Relaxed point defects in Er4Zr3O12 (P-1)

Each is one defect in a periodic cell, named by the atoms that it adds and removes. Nearby atoms may have rearranged, and its site needn't be the most stable one. Unless it was free, the lattice is the bulk crystal's, which may come from another functional.

One O vacancy (Er16O47Zr12), loosely relaxed in HSE06:
75
Lattice="7.3194 -6.2343 0.0047 7.2576 1.2885 -6.2786 10.5214 4.9459 6.2742" pbc="T T T"
Zr 7.263 1.293 -6.268
O 13.941 -3.05 -5.637
Er 11.697 -3.253 -5.436
O 10.128 -1.544 -5.147
O 7.541 0.347 -4.354
Zr 8.301 -1.614 -4.199
Zr 14.577 -1.624 -4.239
Er 11.393 -0.06 -3.839
O 11.347 -4.339 -3.557
O 12.524 -1.954 -3.603
O 10.33 1.885 -3.56
O 8.372 -3.011 -2.655
O 15.739 -0.652 -2.723
O 9.486 -0.593 -2.717
O 13.599 3.213 -2.664
Er 8.415 1.367 -2.456
Er 9.466 -4.898 -2.435
Er 14.696 1.327 -2.445
Zr 12.538 -3.341 -2.066
Zr 11.5 2.891 -2.065
O 6.03 0.966 -1.95
O 12.266 0.917 -1.932
O 18.532 0.917 -1.934
O 10.717 -3.406 -1.115
O 9.656 2.832 -1.146
O 15.962 2.821 -1.124
O 6.887 -1.822 -0.754
O 13.189 -1.846 -0.767
Er 9.149 -1.692 -0.845
Er 15.428 -1.682 -0.823
Er 14.386 4.528 -0.842
O 19.442 -1.86 -0.721
O 1.966 0.494 -0.373
O 8.242 0.509 -0.385
O 14.516 0.501 -0.369
O 20.79 0.495 -0.38
Zr 6.279 0.009 0.005
Zr 12.548 -0.003 -0.007
Zr 18.826 -0.003 -0.001
O 4.314 -0.502 0.369
O 10.587 -0.505 0.38
O 16.862 -0.496 0.389
O 23.136 -0.498 0.386
O 5.639 1.874 0.703
O 11.923 1.859 0.703
O 18.213 1.859 0.718
Er 9.664 1.698 0.838
Er 10.704 -4.533 0.854
Er 15.952 1.702 0.85
O 9.149 -2.831 1.117
O 15.408 -2.833 1.128
O 14.368 3.405 1.121
O 6.545 -0.909 1.929
O 12.837 -0.939 1.923
O 19.113 -0.933 1.931
Zr 13.591 -2.909 2.077
Zr 12.547 3.332 2.064
Er 10.391 -1.355 2.442
Er 15.632 4.893 2.441
Er 16.672 -1.347 2.453
O 11.497 -3.231 2.678
O 9.323 0.595 2.714
O 15.607 0.605 2.724
O 10.449 2.998 2.655
O 16.724 3.001 2.666
O 14.783 -1.905 3.566
O 12.616 1.929 3.605
O 13.743 4.331 3.559
Er 13.721 0.05 3.833
Zr 10.52 1.606 4.207
Zr 16.797 1.599 4.226
O 17.565 -0.375 4.336
O 14.968 1.535 5.152
Er 13.399 3.24 5.434
O 11.136 3.098 5.535

One O vacancy (Er16O47Zr12, charge -1, atomic moments summing to 0.6 μB), relaxed in HSE06:
75
Lattice="7.3194 -6.2343 0.0047 7.2576 1.2885 -6.2786 10.5214 4.9459 6.2742" pbc="T T T"
Zr 14.608 -4.845 -6.166
Er 11.667 -3.244 -5.45
O 10.128 -1.547 -5.137
Zr 14.611 -1.739 -4.253
O 7.534 0.248 -4.334
Zr 8.295 -1.657 -4.158
Er 11.423 -0.071 -3.849
O 12.561 -1.996 -3.651
O 11.323 -4.345 -3.563
O 10.369 1.869 -3.549
O 15.737 -0.689 -2.729
O 9.519 -0.602 -2.712
O 8.376 -3.027 -2.608
O 13.612 3.203 -2.648
Er 14.694 1.302 -2.453
Er 8.405 1.374 -2.519
Er 9.463 -4.909 -2.434
Zr 12.538 -3.356 -2.082
O 6.018 0.969 -1.954
Zr 11.512 2.877 -2.048
O 12.287 0.901 -1.931
O 18.518 0.924 -1.925
O 9.666 2.847 -1.151
O 10.725 -3.408 -1.11
O 15.962 2.818 -1.102
O 13.164 -1.826 -0.79
O 6.894 -1.731 -0.843
Er 9.153 -1.672 -0.849
Er 15.413 -1.69 -0.81
Er 14.412 4.539 -0.822
O 19.464 -1.858 -0.718
O 1.99 0.495 -0.386
O 8.241 0.543 -0.391
O 14.523 0.494 -0.354
O 20.787 0.487 -0.389
Zr 6.291 0.011 0.023
Zr 12.553 -0.007 -0.005
Zr 18.821 -0.011 -0.01
O 6.575 -4.133 0.31
O 4.314 -0.506 0.368
O 10.584 -0.482 0.394
O 16.865 -0.504 0.399
O 23.155 -0.451 0.434
O 18.221 1.845 0.726
O 5.631 1.887 0.722
O 11.92 1.879 0.67
Er 9.657 1.701 0.835
Er 10.69 -4.534 0.861
Er 15.963 1.698 0.888
O 9.167 -2.808 1.1
O 15.396 -2.833 1.135
O 14.375 3.404 1.125
O 6.547 -0.912 1.916
O 12.838 -0.943 1.923
O 19.12 -0.941 1.92
Zr 13.586 -2.919 2.1
Zr 12.547 3.333 2.059
Er 10.379 -1.348 2.449
Er 16.68 -1.341 2.476
Er 15.653 4.876 2.468
O 10.443 2.995 2.645
O 11.494 -3.225 2.706
O 9.309 0.598 2.72
O 16.719 2.963 2.686
O 15.609 0.584 2.753
O 14.786 -1.911 3.581
O 12.596 1.921 3.587
O 13.737 4.316 3.556
Er 13.714 0.053 3.829
Zr 10.515 1.64 4.227
O 17.6 -0.404 4.317
Zr 16.798 1.549 4.34
O 14.893 1.546 5.127
Er 13.372 3.249 5.441
O 11.122 3.135 5.527

One O vacancy (Er16O47Zr12, charge -2), relaxed in HSE06:
75
Lattice="7.3194 -6.2343 0.0047 7.2576 1.2885 -6.2786 10.5214 4.9459 6.2742" pbc="T T T"
Zr 14.61 -4.782 -6.107
Er 11.681 -3.241 -5.449
O 10.14 -1.551 -5.135
O 7.545 0.198 -4.335
Zr 14.639 -1.865 -4.202
Zr 8.309 -1.672 -4.152
Er 11.44 -0.071 -3.853
O 12.579 -1.995 -3.661
O 11.297 -4.346 -3.576
O 10.373 1.871 -3.551
O 15.748 -0.685 -2.717
O 9.539 -0.611 -2.707
O 8.376 -3.033 -2.598
Er 8.378 1.39 -2.562
O 13.616 3.205 -2.647
Er 14.689 1.291 -2.467
Er 9.466 -4.908 -2.43
Zr 12.567 -3.368 -2.099
O 6.003 0.951 -1.955
Zr 11.51 2.874 -2.05
O 12.284 0.9 -1.927
O 18.518 0.927 -1.921
O 10.727 -3.409 -1.113
O 15.961 2.82 -1.097
O 9.685 2.856 -1.141
O 6.893 -1.7 -0.89
O 13.134 -1.831 -0.755
Er 9.15 -1.673 -0.846
Er 15.384 -1.706 -0.819
Er 14.421 4.542 -0.821
O 19.474 -1.857 -0.722
O 1.989 0.495 -0.388
O 14.517 0.492 -0.354
O 20.791 0.485 -0.385
O 8.234 0.556 -0.391
Zr 6.298 0.002 0.039
Zr 12.55 -0.013 0.002
Zr 18.819 -0.017 -0.013
O 6.559 -4.077 0.22
O 4.306 -0.505 0.365
O 10.574 -0.473 0.401
O 16.867 -0.504 0.399
O 23.166 -0.437 0.433
O 18.227 1.835 0.727
O 5.629 1.887 0.733
O 11.92 1.881 0.677
Er 9.653 1.701 0.831
Er 10.686 -4.529 0.852
Er 15.967 1.696 0.889
O 9.175 -2.809 1.108
O 15.393 -2.834 1.14
O 14.374 3.408 1.122
O 6.533 -0.872 1.918
O 12.837 -0.937 1.931
O 19.122 -0.944 1.915
Zr 13.58 -2.92 2.098
Zr 12.551 3.334 2.06
Er 10.359 -1.349 2.453
Er 16.681 -1.335 2.477
Er 15.668 4.886 2.468
O 10.442 3.001 2.648
O 11.493 -3.218 2.71
O 9.304 0.604 2.721
O 15.595 0.58 2.747
O 16.714 2.954 2.669
O 14.786 -1.91 3.583
O 12.594 1.918 3.581
O 13.738 4.311 3.558
Er 13.71 0.054 3.833
Zr 10.519 1.655 4.238
O 17.604 -0.398 4.299
Zr 16.794 1.546 4.348
O 14.873 1.548 5.116
Er 13.362 3.252 5.446
O 11.129 3.124 5.535

One O vacancy (Er16O47Zr12, charge -3, atomic moments summing to 0.6 μB), relaxed in HSE06:
75
Lattice="7.3194 -6.2343 0.0047 7.2576 1.2885 -6.2786 10.5214 4.9459 6.2742" pbc="T T T"
Zr 14.622 -4.771 -6.062
Er 11.706 -3.247 -5.434
O 10.145 -1.563 -5.147
O 7.55 0.191 -4.338
Zr 14.657 -2.016 -4.188
Zr 8.326 -1.671 -4.157
Er 11.461 -0.062 -3.87
O 11.261 -4.347 -3.592
O 12.568 -1.95 -3.64
O 10.431 1.866 -3.534
O 15.728 -0.701 -2.719
O 9.545 -0.606 -2.728
O 8.37 -3.025 -2.604
Er 8.362 1.424 -2.61
O 13.62 3.208 -2.65
Er 14.681 1.274 -2.479
Er 9.459 -4.906 -2.428
Zr 12.575 -3.373 -2.125
Zr 11.521 2.865 -2.041
O 5.973 0.928 -1.945
O 12.308 0.894 -1.913
O 18.519 0.929 -1.915
O 10.701 -3.417 -1.123
O 15.97 2.819 -1.101
O 9.704 2.867 -1.129
O 6.882 -1.694 -0.892
Er 9.141 -1.655 -0.857
O 13.142 -1.835 -0.755
Er 15.387 -1.717 -0.824
Er 14.432 4.539 -0.828
O 19.496 -1.864 -0.699
O 1.992 0.467 -0.412
O 20.794 0.49 -0.384
O 8.227 0.576 -0.405
O 14.524 0.488 -0.345
Zr 6.283 0.021 0.042
Zr 12.557 -0.02 -0.003
Zr 18.826 -0.022 -0.015
O 6.582 -4.081 0.22
O 4.302 -0.526 0.346
O 10.576 -0.453 0.389
O 16.873 -0.516 0.395
O 23.167 -0.454 0.406
O 18.232 1.814 0.746
O 5.584 1.907 0.733
O 11.924 1.88 0.674
Er 9.651 1.694 0.819
Er 10.601 -4.504 0.865
Er 15.972 1.7 0.886
O 15.384 -2.844 1.142
O 9.182 -2.742 1.082
O 14.379 3.402 1.112
O 12.832 -0.941 1.93
O 19.117 -0.947 1.914
O 6.511 -0.767 1.919
Zr 12.558 3.34 2.044
Zr 13.561 -2.928 2.088
Er 10.33 -1.355 2.439
Er 16.68 -1.334 2.477
Er 15.686 4.913 2.466
O 10.442 3.003 2.649
O 11.482 -3.201 2.743
O 9.304 0.602 2.717
O 15.59 0.58 2.735
O 16.712 2.956 2.66
O 13.738 4.307 3.541
O 14.787 -1.906 3.579
O 12.599 1.913 3.562
Er 13.712 0.049 3.833
Zr 10.527 1.655 4.233
O 17.603 -0.388 4.29
Zr 16.798 1.558 4.34
O 14.882 1.539 5.113
Er 13.37 3.248 5.435
O 11.144 3.088 5.549

One O vacancy (Er16O47Zr12, charge -4), loosely relaxed in HSE06:
75
Lattice="7.3194 -6.2343 0.0047 7.2576 1.2885 -6.2786 10.5214 4.9459 6.2742" pbc="T T T"
Zr 14.632 -4.739 -5.997
Er 11.747 -3.267 -5.411
O 10.148 -1.576 -5.15
O 7.559 0.179 -4.333
Zr 14.663 -2.081 -4.196
Zr 8.343 -1.675 -4.155
Er 11.474 -0.06 -3.88
O 11.216 -4.349 -3.596
O 12.564 -1.923 -3.625
O 10.475 1.864 -3.517
O 15.721 -0.707 -2.714
O 9.552 -0.602 -2.734
Er 8.342 1.454 -2.658
O 8.37 -3.018 -2.6
O 13.622 3.209 -2.64
Er 14.678 1.265 -2.477
Er 9.45 -4.907 -2.417
Zr 12.578 -3.378 -2.152
Zr 11.527 2.857 -2.028
O 5.944 0.908 -1.918
O 12.324 0.888 -1.897
O 18.52 0.933 -1.905
O 10.681 -3.426 -1.118
O 15.974 2.813 -1.101
O 9.712 2.879 -1.117
O 6.883 -1.686 -0.888
Er 9.138 -1.641 -0.86
O 13.146 -1.838 -0.755
Er 15.388 -1.726 -0.823
Er 14.442 4.538 -0.826
O 19.51 -1.872 -0.671
O 2 0.436 -0.43
O 20.795 0.49 -0.381
O 8.224 0.582 -0.395
O 14.53 0.485 -0.331
Zr 6.271 0.037 0.044
Zr 12.561 -0.028 -0.002
Zr 18.833 -0.026 -0.007
O 6.598 -4.056 0.2
O 4.307 -0.558 0.336
O 16.878 -0.522 0.395
O 23.163 -0.468 0.378
O 10.58 -0.443 0.388
O 11.924 1.879 0.674
Er 9.647 1.692 0.816
O 18.233 1.798 0.766
O 5.565 1.912 0.754
Er 10.507 -4.5 0.881
Er 15.975 1.706 0.892
O 15.379 -2.848 1.149
O 9.18 -2.698 1.082
O 14.384 3.395 1.106
O 12.827 -0.944 1.936
O 19.112 -0.948 1.918
O 6.492 -0.715 1.934
Zr 12.567 3.345 2.037
Zr 13.546 -2.938 2.09
Er 10.323 -1.353 2.441
Er 16.679 -1.331 2.482
Er 15.713 4.955 2.462
O 9.303 0.602 2.717
O 15.582 0.579 2.728
O 10.443 3.007 2.653
O 16.709 2.96 2.659
O 11.475 -3.186 2.78
O 13.737 4.301 3.531
O 14.79 -1.905 3.582
O 12.603 1.906 3.55
Er 13.718 0.045 3.842
Zr 10.533 1.659 4.234
O 17.602 -0.373 4.278
Zr 16.799 1.57 4.341
O 14.885 1.531 5.111
Er 13.374 3.241 5.43
O 11.154 3.058 5.562

Zr in place of one Er atom (Er15O48Zr13, charge -3), loosely relaxed in r2SCAN:
76
Lattice="7.3194 -6.2343 0.0047 7.2576 1.2885 -6.2786 10.5214 4.9459 6.2742" pbc="T T T"
Zr 14.612 -4.767 -6.065
Er 11.74 -3.249 -5.422
O 10.178 -1.577 -5.144
O 7.612 0.177 -4.382
Zr 14.706 -2.114 -4.181
Zr 8.353 -1.714 -4.176
Er 11.499 -0.066 -3.882
O 11.225 -4.343 -3.603
O 12.588 -1.95 -3.616
O 10.375 1.83 -3.512
Zr 8.315 1.437 -2.882
O 9.515 -0.547 -2.752
O 15.748 -0.682 -2.721
O 13.626 3.221 -2.676
O 8.39 -3.015 -2.599
Er 14.678 1.278 -2.493
Er 9.448 -4.913 -2.427
O 14.696 -3.076 -2.25
Zr 12.56 -3.412 -2.111
O 5.945 0.856 -1.985
Zr 11.521 2.87 -2.016
O 12.31 0.898 -1.924
O 18.519 0.918 -1.926
O 10.712 -3.43 -1.131
O 15.966 2.819 -1.11
O 9.774 2.973 -1.066
O 6.888 -1.688 -0.88
Er 9.123 -1.599 -0.874
Er 14.446 4.53 -0.852
Er 15.405 -1.662 -0.774
O 19.534 -1.86 -0.693
O 13.098 -1.808 -0.725
O 8.226 0.63 -0.481
O 1.997 0.463 -0.424
O 20.806 0.509 -0.38
O 14.522 0.508 -0.338
Zr 12.543 -0.011 -0.003
Zr 18.845 -0.023 -0.023
Zr 6.291 0.052 0.02
O 6.622 -4.057 0.217
O 4.297 -0.509 0.348
O 16.878 -0.481 0.42
O 23.164 -0.478 0.368
O 10.552 -0.437 0.386
O 18.242 1.822 0.718
O 5.571 1.944 0.667
O 11.911 1.903 0.657
Er 9.636 1.712 0.789
Er 10.57 -4.511 0.867
Er 15.973 1.706 0.879
O 15.381 -2.83 1.146
O 9.155 -2.738 1.058
O 14.385 3.396 1.103
O 12.805 -0.928 1.95
O 19.114 -0.935 1.917
O 6.495 -0.713 1.914
Zr 12.551 3.344 2.026
Zr 13.544 -2.916 2.064
Er 10.327 -1.344 2.436
Er 15.654 4.914 2.443
Er 16.682 -1.325 2.487
O 10.436 3.013 2.648
O 16.732 2.974 2.644
O 11.454 -3.223 2.732
O 9.3 0.615 2.703
O 15.582 0.598 2.733
O 13.745 4.307 3.536
O 14.787 -1.891 3.571
O 12.602 1.918 3.554
Er 13.714 0.058 3.834
Zr 10.527 1.653 4.223
O 17.602 -0.383 4.29
Zr 16.798 1.576 4.339
O 14.89 1.554 5.12
Er 13.373 3.253 5.432
O 11.139 3.091 5.552

Zr in place of one Er atom (Er15O48Zr13, charge -2, atomic moments summing to 0.7 μB), loosely relaxed in r2SCAN:
76
Lattice="7.3194 -6.2343 0.0047 7.2576 1.2885 -6.2786 10.5214 4.9459 6.2742" pbc="T T T"
Zr 14.643 -4.773 -6.059
Er 11.702 -3.229 -5.447
O 10.17 -1.557 -5.133
Zr 14.744 -2.082 -4.17
Zr 8.331 -1.647 -4.177
O 7.594 0.281 -4.234
Er 11.562 -0.091 -3.881
O 11.245 -4.316 -3.596
O 12.613 -2.01 -3.632
O 10.471 1.831 -3.53
O 15.756 -0.703 -2.711
O 9.572 -0.524 -2.731
Zr 8.58 1.486 -2.743
O 13.652 3.223 -2.656
O 8.396 -2.98 -2.623
Er 14.698 1.274 -2.486
Er 9.432 -4.899 -2.438
O 14.629 -3.157 -2.291
Zr 12.497 -3.395 -2.041
Zr 11.597 2.878 -1.981
O 5.742 0.863 -1.915
O 12.349 0.895 -1.931
O 18.523 0.937 -1.918
O 9.728 2.854 -1.183
O 10.675 -3.389 -1.109
O 15.973 2.834 -1.1
O 6.897 -1.692 -0.874
Er 9.128 -1.607 -0.871
Er 15.381 -1.694 -0.794
Er 14.466 4.56 -0.829
O 19.533 -1.856 -0.671
O 13.09 -1.797 -0.728
O 8.21 0.663 -0.564
O 2.011 0.481 -0.412
O 20.811 0.503 -0.391
O 14.526 0.496 -0.331
Zr 12.545 0.008 0.005
Zr 18.833 0.003 -0.013
Zr 6.275 0.051 0.002
O 6.608 -4.083 0.254
O 4.31 -0.524 0.366
O 16.877 -0.512 0.388
O 23.187 -0.453 0.437
O 10.544 -0.421 0.389
O 11.879 1.936 0.6
O 18.239 1.832 0.744
O 5.577 1.953 0.685
Er 9.622 1.701 0.796
Er 10.603 -4.494 0.876
Er 15.971 1.712 0.88
O 15.391 -2.836 1.134
O 9.179 -2.729 1.066
O 14.374 3.394 1.107
O 12.804 -0.92 1.948
O 19.099 -0.919 1.919
O 6.533 -0.741 1.904
Zr 12.531 3.358 2.019
Zr 13.558 -2.909 2.083
Er 10.351 -1.339 2.447
Er 16.687 -1.318 2.477
Er 15.611 4.88 2.483
O 16.725 2.988 2.649
O 9.31 0.613 2.707
O 15.597 0.602 2.733
O 10.434 3.014 2.653
O 11.481 -3.216 2.764
O 12.595 1.927 3.546
O 13.702 4.317 3.532
O 14.794 -1.884 3.572
Er 13.717 0.069 3.828
Zr 10.529 1.662 4.236
O 17.617 -0.376 4.3
Zr 16.806 1.576 4.336
O 14.894 1.566 5.113
Er 13.383 3.263 5.437
O 11.154 3.084 5.623

Zr in place of one Er atom (Er15O48Zr13, atomic moments summing to 0.7 μB), loosely relaxed in r2SCAN:
76
Lattice="7.3194 -6.2343 0.0047 7.2576 1.2885 -6.2786 10.5214 4.9459 6.2742" pbc="T T T"
O 13.925 -3.083 -5.594
Er 11.672 -3.233 -5.426
O 10.141 -1.527 -5.13
O 7.603 0.474 -4.331
Zr 14.582 -1.627 -4.238
Zr 8.291 -1.549 -4.145
Er 11.416 -0.054 -3.848
O 11.339 -4.336 -3.557
O 12.504 -1.945 -3.6
O 10.221 1.873 -3.554
O 14.688 -3.107 -2.696
O 9.629 -0.573 -2.685
O 15.76 -0.639 -2.719
O 13.597 3.213 -2.663
O 8.375 -2.99 -2.62
Zr 8.401 1.233 -2.475
Er 9.459 -4.887 -2.438
Er 14.693 1.326 -2.439
Zr 12.557 -3.357 -2.065
Zr 11.484 2.877 -2.053
O 5.997 0.9 -1.954
O 12.271 0.914 -1.946
O 18.528 0.92 -1.929
O 10.737 -3.413 -1.111
O 9.642 2.764 -1.147
O 15.948 2.821 -1.118
Er 9.153 -1.702 -0.857
Er 15.438 -1.745 -0.856
Er 14.369 4.524 -0.844
O 13.188 -1.87 -0.738
O 19.42 -1.873 -0.71
O 6.896 -1.892 -0.648
O 1.958 0.498 -0.387
O 8.242 0.529 -0.446
O 14.51 0.497 -0.367
O 20.79 0.488 -0.379
Zr 6.265 -0.015 -0.024
Zr 12.547 -0.013 -0.005
Zr 18.811 0.016 0.019
O 4.304 -0.489 0.36
O 10.568 -0.501 0.387
O 16.845 -0.522 0.365
O 23.133 -0.53 0.39
O 5.649 1.85 0.7
O 11.914 1.855 0.698
Er 10.695 -4.546 0.848
Er 9.663 1.682 0.838
O 18.201 1.849 0.775
Er 15.943 1.705 0.856
O 9.147 -2.838 1.11
O 15.411 -2.848 1.122
O 14.357 3.395 1.121
O 6.567 -0.921 1.929
O 12.815 -0.941 1.936
O 19.097 -0.924 1.943
Zr 13.587 -2.918 2.068
Zr 12.533 3.334 2.061
Er 10.394 -1.358 2.447
Er 16.659 -1.348 2.438
Er 15.593 4.883 2.447
O 11.478 -3.258 2.669
O 9.313 0.593 2.714
O 15.59 0.602 2.72
O 10.436 2.999 2.66
O 16.691 3.015 2.69
O 14.784 -1.907 3.564
O 12.609 1.934 3.612
O 13.731 4.333 3.564
Er 13.711 0.048 3.835
Zr 10.509 1.603 4.215
Zr 16.793 1.608 4.227
O 17.555 -0.374 4.328
O 14.956 1.542 5.156
Er 13.382 3.233 5.446
O 11.129 3.068 5.588
Zr 17.827 -1.281 6.261

Zr in place of one Er atom (Er31O96Zr25, charge +1), relaxed in r2SCAN:
152
Lattice="1.966 2.5769 -12.5574 3.0726 -11.1803 -6.2693 -11.5662 1.2884 -6.2788" pbc="T T T"
O -3.485 -6.692 -22.366
O -6.43 -5.342 -21.423
Er -5.368 -7.26 -21.278
Zr -2.27 -5.695 -20.878
O -1.528 -7.679 -20.759
O -4.154 -5.652 -19.948
Zr -5.678 -4.055 -19.674
O -7.8 -4.235 -19.509
O -1.634 -4.238 -19.521
O -8.973 1.996 -19.531
O -5.544 -8.081 -19.213
O 0.728 -8.098 -19.199
O -6.547 -1.94 -19.215
Zr -1.241 -8.602 -18.827
O -4.264 -2.951 -18.548
O -1.885 -6.725 -18.145
Er -4.124 -6.897 -17.988
Er 2.151 -6.905 -17.973
Er -5.177 -0.642 -17.984
O -5.71 -5.137 -17.794
O 0.588 -5.211 -17.703
O -6.734 1.029 -17.714
O -8.287 -3.282 -16.894
O -2.024 -3.278 -16.901
O -9.319 2.958 -16.894
Zr -7.535 -5.258 -16.781
Zr -1.251 -5.257 -16.781
Zr -8.562 0.98 -16.769
Er -4.43 -3.706 -16.4
Er 1.835 -3.722 -16.378
Er -5.478 2.532 -16.381
O -3.356 -5.594 -16.171
O -4.389 0.645 -16.162
O -4.471 -7.985 -16.121
O 1.822 -7.994 -16.095
O 2.944 -5.597 -16.124
O -5.499 -1.766 -16.135
O 0.779 -1.764 -16.112
O -6.309 -4.28 -15.294
O -0.056 -4.262 -15.278
O -7.364 1.97 -15.275
O -7.441 -6.669 -15.241
O -1.171 -6.666 -15.233
O -8.48 -0.435 -15.23
O -2.211 -0.43 -15.227
Er -6.346 -8.549 -14.992
Er -0.073 -8.547 -15
Er -7.382 -2.317 -15.003
Er -1.113 -2.309 -15.003
Zr -3.269 -6.999 -14.612
Zr 3.015 -7.019 -14.591
Zr -4.304 -0.764 -14.614
Zr 1.972 -0.763 -14.618
O -2.513 -8.975 -14.486
O 3.78 -8.978 -14.497
O -3.552 -2.744 -14.496
O 2.745 -2.747 -14.484
O -5.097 -7.06 -13.667
O 1.2 -7.034 -13.663
O -6.135 -0.829 -13.683
O 0.145 -0.823 -13.677
Er -6.652 -5.359 -13.401
Er -0.394 -5.356 -13.406
Er -7.696 0.873 -13.404
Er -1.428 0.876 -13.403
O -8.906 -5.533 -13.256
O -2.645 -5.521 -13.263
O -9.952 0.715 -13.266
O -3.687 0.717 -13.264
O -6.531 -9.388 -12.92
O -0.257 -9.385 -12.934
O -7.565 -3.163 -12.941
O -1.294 -3.157 -12.933
Zr -9.533 -3.661 -12.557
Zr -3.267 -3.655 -12.557
Zr 1.963 2.569 -12.558
Zr -2.225 -9.889 -12.545
Zr 3.005 -3.645 -12.544
O -5.231 -4.162 -12.174
O 1.055 -4.171 -12.196
O -6.286 2.085 -12.18
O -0.007 2.077 -12.177
O 3.422 -8.011 -11.876
O -3.898 -1.789 -11.855
O -2.85 -8.026 -11.84
O 2.397 -1.801 -11.848
Er -5.104 -8.19 -11.697
Er 1.163 -8.193 -11.706
Er -6.151 -1.958 -11.709
Er 0.121 -1.95 -11.712
O -6.671 -6.474 -11.402
O -0.398 -6.488 -11.435
O -7.716 -0.256 -11.436
O -1.445 -0.26 -11.436
O -9.221 -4.59 -10.605
O -2.986 -4.573 -10.614
O -10.304 1.667 -10.624
O -4.033 1.665 -10.62
Zr -8.499 -6.562 -10.481
Zr -2.222 -6.55 -10.492
Zr -9.544 -0.313 -10.497
Zr -3.275 -0.316 -10.497
Er -5.398 -4.995 -10.105
Er 0.851 -5.001 -10.11
Er -6.468 1.237 -10.112
Er -0.195 1.227 -10.113
O -4.317 -6.88 -9.872
O 1.956 -6.878 -9.892
O 0.912 -0.65 -9.891
O -5.374 -0.649 -9.883
O 0.83 -9.28 -9.834
O -6.493 -3.064 -9.835
O -0.207 -3.049 -9.844
O -1.023 -5.556 -8.989
O -8.348 0.682 -8.996
O -2.076 0.681 -8.998
O -2.15 -7.955 -8.938
O -7.275 -5.59 -8.889
O -9.464 -1.723 -8.947
O -3.193 -1.72 -8.948
Er -1.05 -9.836 -8.714
Er -8.366 -3.597 -8.717
Er -2.088 -3.599 -8.724
Zr 2.029 -8.284 -8.34
Zr 0.989 -2.056 -8.337
Zr -5.288 -2.047 -8.337
O 2.784 -10.259 -8.199
O -4.523 -4.023 -8.212
O 1.744 -4.036 -8.21
O 0.21 -8.351 -7.386
O -7.123 -2.117 -7.399
O -0.837 -2.114 -7.398
Er -1.349 -6.651 -7.116
Er -8.684 -0.406 -7.124
Er -2.409 -0.414 -7.126
O -4.669 -0.585 -6.969
O -2.275 -4.446 -6.652
Zr -4.231 -4.945 -6.286
Zr 0.983 1.283 -6.278
O 0.07 -5.456 -5.885
O -7.267 0.791 -5.891
O -0.987 0.79 -5.903
O -4.9 -3.11 -5.554
O 1.406 -3.086 -5.567
O 2.45 -9.325 -5.522
Er -0.85 -3.245 -5.426
O -2.429 -1.551 -5.159
O -5.013 0.376 -4.338
Zr -4.256 -1.602 -4.219
Er -1.177 -0.056 -3.833
O -0.074 -1.933 -3.605
O -3.058 -0.609 -2.719
